Relaxed structures: Ti5Pt3

One point defect at a time was put into Ti5Pt3: Ti vacancy (8-fold site); Ti vacancy (15-fold site); Pt-on-Ti antisite (15-fold site). The perfect cell has 32 atoms. Its lattice was held, and the atoms relaxed.

Ti5Pt3 (P63/mcm), relaxed in r2SCAN:
{"group": "P6_3/mcm", "cell": {"a": 7.793, "c": 4.963}, "sites": [["Pt", "6g", 0, 0.3976, 0.75], ["Ti", "4d", "1/3", "2/3", 0], ["Ti", "6g", 0, 0.2429, 0.25]]}

Ti5Pt3 (P63/mcm), relaxed in PBEsol:
{"group": "P6_3/mcm", "cell": {"a": 7.747, "c": 4.917}, "sites": [["Pt", "6g", 0, 0.3989, 0.75], ["Ti", "4d", "1/3", "2/3", 0], ["Ti", "6g", 0, 0.2418, 0.25]]}

A neutral Ti vacancy (8-fold site) in Ti5Pt3 (P63/mcm), 32-atom cell, relaxed in r2SCAN:
{"group": "P312", "cell": {"a": 7.793, "c": 9.927}, "sites": [["Pt", "6l", 0.0011, 0.3943, 0.8797], ["Pt", "6l", 0.0052, 0.4022, 0.3716], ["Ti", "1d", "1/3", "2/3", 0.5], ["Ti", "1e", "2/3", "1/3", 0], ["Ti", "1f", "2/3", "1/3", 0.5], ["Ti", "2h", "1/3", "2/3", 0.216], ["Ti", "2i", "2/3", "1/3", 0.2464], ["Ti", "6l", 0.0019, 0.2478, 0.6244], ["Ti", "6l", 0.2401, 0.0016, 0.1254]]}

A neutral Ti vacancy (8-fold site) in Ti5Pt3 (P63/mcm), 32-atom cell, relaxed in PBEsol:
{"group": "P312", "cell": {"a": 7.747, "c": 9.835}, "sites": [["Pt", "6l", 0.0018, 0.3961, 0.8797], ["Pt", "6l", 0.0052, 0.4034, 0.3718], ["Ti", "1d", "1/3", "2/3", 0.5], ["Ti", "1e", "2/3", "1/3", 0], ["Ti", "1f", "2/3", "1/3", 0.5], ["Ti", "2h", "1/3", "2/3", 0.2162], ["Ti", "2i", "2/3", "1/3", 0.2473], ["Ti", "6l", 0.0016, 0.2462, 0.6244], ["Ti", "6l", 0.2398, 0.0021, 0.1254]]}

A neutral Ti vacancy (15-fold site) in Ti5Pt3 (P63/mcm), 32-atom cell, relaxed in r2SCAN:
{"group": "Amm2", "cell": {"a": 9.927, "b": 13.499, "c": 7.793}, "sites": [["Pt", "2a", 0, 0, 0.6093], ["Pt", "2b", 0.5, 0, 0.6074], ["Pt", "4c", 0.2414, 0, 0.3962], ["Pt", "4d", 0, 0.1977, 0.2005], ["Pt", "4e", 0.5, 0.2004, 0.1934], ["Pt", "8f", 0.2489, 0.1977, 0.8018], ["Ti", "2a", 0, 0, 0.238], ["Ti", "4c", 0.2495, 0, 0.7594], ["Ti", "4d", 0, 0.1211, 0.8821], ["Ti", "4e", 0.5, 0.1215, 0.8744], ["Ti", "8f", 0.1254, 0.1689, 0.5019], ["Ti", "8f", 0.2567, 0.1185, 0.1231], ["Ti", "8f", 0.3734, 0.164, 0.4961]]}

A neutral Ti vacancy (15-fold site) in Ti5Pt3 (P63/mcm), 32-atom cell, relaxed in PBEsol:
{"group": "Amm2", "cell": {"a": 9.835, "b": 13.418, "c": 7.747}, "sites": [["Pt", "2a", 0, 0, 0.6059], ["Pt", "2b", 0.5, 0, 0.6076], ["Pt", "4c", 0.2581, 0, 0.3972], ["Pt", "4d", 0, 0.2009, 0.1947], ["Pt", "4e", 0.5, 0.1982, 0.201], ["Pt", "8f", 0.2513, 0.1982, 0.8012], ["Ti", "2b", 0.5, 0, 0.2368], ["Ti", "4c", 0.2508, 0, 0.7598], ["Ti", "4d", 0, 0.1212, 0.8746], ["Ti", "4e", 0.5, 0.1209, 0.8824], ["Ti", "8f", 0.1263, 0.1641, 0.4963], ["Ti", "8f", 0.243, 0.118, 0.123], ["Ti", "8f", 0.3746, 0.1689, 0.5017]]}

A neutral Pt-on-Ti antisite (15-fold site) in Ti5Pt3 (P63/mcm), 32-atom cell, relaxed in r2SCAN:
{"group": "Amm2", "cell": {"a": 9.927, "b": 13.499, "c": 7.793}, "sites": [["Pt", "2a", 0, 0, 0.6062], ["Pt", "2b", 0.5, 0, 0.1505], ["Pt", "2b", 0.5, 0, 0.615], ["Pt", "4c", 0.2475, 0, 0.3984], ["Pt", "4d", 0, 0.1981, 0.2011], ["Pt", "4e", 0.5, 0.206, 0.2022], ["Pt", "8f", 0.2487, 0.1971, 0.8054], ["Ti", "2a", 0, 0, 0.2392], ["Ti", "4c", 0.2466, 0, 0.7545], ["Ti", "4d", 0, 0.1224, 0.884], ["Ti", "4e", 0.5, 0.1237, 0.8818], ["Ti", "8f", 0.1259, 0.1676, 0.5019], ["Ti", "8f", 0.2549, 0.1218, 0.1287], ["Ti", "8f", 0.3751, 0.1639, 0.5003]]}

A neutral Pt-on-Ti antisite (15-fold site) in Ti5Pt3 (P63/mcm), 32-atom cell, relaxed in PBEsol:
{"group": "Amm2", "cell": {"a": 9.835, "b": 13.418, "c": 7.747}, "sites": [["Pt", "2a", 0, 0, 0.1643], ["Pt", "2a", 0, 0, 0.6125], ["Pt", "2b", 0.5, 0, 0.6036], ["Pt", "4c", 0.2523, 0, 0.3989], ["Pt", "4d", 0, 0.2064, 0.2026], ["Pt", "4e", 0.5, 0.1985, 0.2014], ["Pt", "8f", 0.2513, 0.198, 0.8039], ["Ti", "2b", 0.5, 0, 0.2382], ["Ti", "4c", 0.2535, 0, 0.7557], ["Ti", "4d", 0, 0.1221, 0.8835], ["Ti", "4e", 0.5, 0.1218, 0.884], ["Ti", "8f", 0.1248, 0.1639, 0.4999], ["Ti", "8f", 0.2448, 0.1215, 0.1272], ["Ti", "8f", 0.3742, 0.1677, 0.5013]]}
